Relaxed crystal structures

BaTi2O5 (Pnma), relaxed in HSE06:
{"group": "Pnma", "cell": {"a": 10.41, "b": 3.893, "c": 10.893}, "sites": [["Ba", "4c", 0.0513, 0.25, 0.1778], ["Ti", "4c", 0.1485, 0.25, 0.5935], ["Ti", "4c", 0.2641, 0.25, 0.8976], ["O", "4c", 0.1007, 0.25, 0.9239], ["O", "4c", 0.199, 0.25, 0.4177], ["O", "4c", 0.2667, 0.25, 0.7208], ["O", "4c", 0.3234, 0.25, 0.0687], ["O", "4c", 0.4941, 0.25, 0.8498]]}

SrZr2O5 (Pnma), relaxed in HSE06:
{"group": "Pnma", "cell": {"a": 10.587, "b": 3.977, "c": 11.307}, "sites": [["Sr", "4c", 0.0372, 0.25, 0.1408], ["Zr", "4c", 0.1014, 0.25, 0.5816], ["Zr", "4c", 0.2781, 0.25, 0.8658], ["O", "4c", 0.1053, 0.25, 0.9324], ["O", "4c", 0.1942, 0.25, 0.4047], ["O", "4c", 0.249, 0.25, 0.6874], ["O", "4c", 0.4083, 0.25, 0.0286], ["O", "4c", 0.4739, 0.25, 0.7944]]}

RaTi2O5 (Pnma), relaxed in HSE06:
{"group": "Pnma", "cell": {"a": 11.197, "b": 3.873, "c": 10.932}, "sites": [["Ra", "4c", 0.0523, 0.25, 0.1881], ["Ti", "4c", 0.1609, 0.25, 0.5963], ["Ti", "4c", 0.2482, 0.25, 0.9022], ["O", "4c", 0.0975, 0.25, 0.9257], ["O", "4c", 0.2077, 0.25, 0.4201], ["O", "4c", 0.2678, 0.25, 0.7293], ["O", "4c", 0.3082, 0.25, 0.07], ["O", "4c", 0.5171, 0.25, 0.8527]]}

RaTi2O5 (Pnma), relaxed in HSEsol:
{"group": "Pnma", "cell": {"a": 10.29, "b": 3.901, "c": 10.936}, "sites": [["Ra", "4c", 0.0491, 0.25, 0.1777], ["Ti", "4c", 0.1466, 0.25, 0.5938], ["Ti", "4c", 0.2678, 0.25, 0.9002], ["O", "4c", 0.1033, 0.25, 0.9278], ["O", "4c", 0.199, 0.25, 0.4213], ["O", "4c", 0.2603, 0.25, 0.7242], ["O", "4c", 0.3259, 0.25, 0.0711], ["O", "4c", 0.4884, 0.25, 0.8549]]}

SrTi2O5 (Pnma), relaxed in HSE06:
{"group": "Pnma", "cell": {"a": 10.156, "b": 3.827, "c": 10.746}, "sites": [["Sr", "4c", 0.0528, 0.25, 0.174], ["Ti", "4c", 0.1477, 0.25, 0.59], ["Ti", "4c", 0.2636, 0.25, 0.89], ["O", "4c", 0.0948, 0.25, 0.9172], ["O", "4c", 0.1974, 0.25, 0.4093], ["O", "4c", 0.2759, 0.25, 0.7113], ["O", "4c", 0.3245, 0.25, 0.0631], ["O", "4c", 0.4942, 0.25, 0.8424]]}

BaZr2O5 (Pnma), relaxed in HSE06:
{"group": "Pnma", "cell": {"a": 10.675, "b": 4.048, "c": 11.489}, "sites": [["Ba", "4c", 0.0404, 0.25, 0.1472], ["Zr", "4c", 0.1048, 0.25, 0.5797], ["Zr", "4c", 0.2805, 0.25, 0.8679], ["O", "4c", 0.1102, 0.25, 0.9301], ["O", "4c", 0.1929, 0.25, 0.4048], ["O", "4c", 0.2466, 0.25, 0.6906], ["O", "4c", 0.4048, 0.25, 0.031], ["O", "4c", 0.4742, 0.25, 0.8027]]}
